Relaxed surfaces of Ta3Te2 (I4/mmm)

Miller indices refer to the conventional cell with roughly a = 3.5 Å, c = 19.0 Å. A slab's termination, or an adsorbate's site, needn't be the most stable one. Unless it was free, the lattice is the bulk crystal's, which may come from another functional.

A (001) slab (Ta3Te2), relaxed in r2SCAN:
5
Lattice="3.4642 0 0 0 3.4642 0 0 0 20.9009" pbc="T T F"
Te 0 0 7.427
Ta 1.732 1.732 8.959
Ta 0 0 10.45
Ta 1.732 1.732 11.942
Te 0 0 13.474

A (001) slab with H added as an adsorbate (HTa12Te8), relaxed in r2SCAN with the first 12 atoms held:
21
Lattice="6.9284 0 0 0 6.9284 0 0 0 20.9009" pbc="T T F"
Te 0 0 6.177
Te 3.464 0 6.177
Te 0 3.464 6.177
Te 3.464 3.464 6.177
Ta 1.732 1.732 7.709
Ta 5.196 1.732 7.709
Ta 1.732 5.196 7.709
Ta 5.196 5.196 7.709
Ta 0 0 9.2
Ta 3.464 0 9.2
Ta 0 3.464 9.2
Ta 3.464 3.464 9.2
Ta 5.197 1.732 10.72
Ta 1.732 5.196 10.72
Ta 5.197 5.196 10.664
Ta 1.732 1.732 10.843
Te 3.503 3.503 12.219
Te 6.89 3.503 12.221
Te 3.503 6.89 12.219
Te 6.89 6.89 12.221
H 1.733 1.732 12.644

A (001) slab with H added as an adsorbate (HTa12Te8), relaxed in r2SCAN with the first 12 atoms held:
21
Lattice="6.9284 0 0 0 6.9284 0 0 0 20.9009" pbc="T T F"
Te 0 0 6.177
Te 3.464 0 6.177
Te 0 3.464 6.177
Te 3.464 3.464 6.177
Ta 1.732 1.732 7.709
Ta 5.196 1.732 7.709
Ta 1.732 5.196 7.709
Ta 5.196 5.196 7.709
Ta 0 0 9.2
Ta 3.464 0 9.2
Ta 0 3.464 9.2
Ta 3.464 3.464 9.2
H 1.732 0 10.016
Ta 5.196 1.729 10.698
Ta 1.732 1.785 10.718
Ta 1.732 5.143 10.718
Ta 5.196 5.199 10.698
Te 3.481 3.464 12.249
Te 6.912 3.464 12.249
Te 3.481 0 12.259
Te 6.911 0 12.259
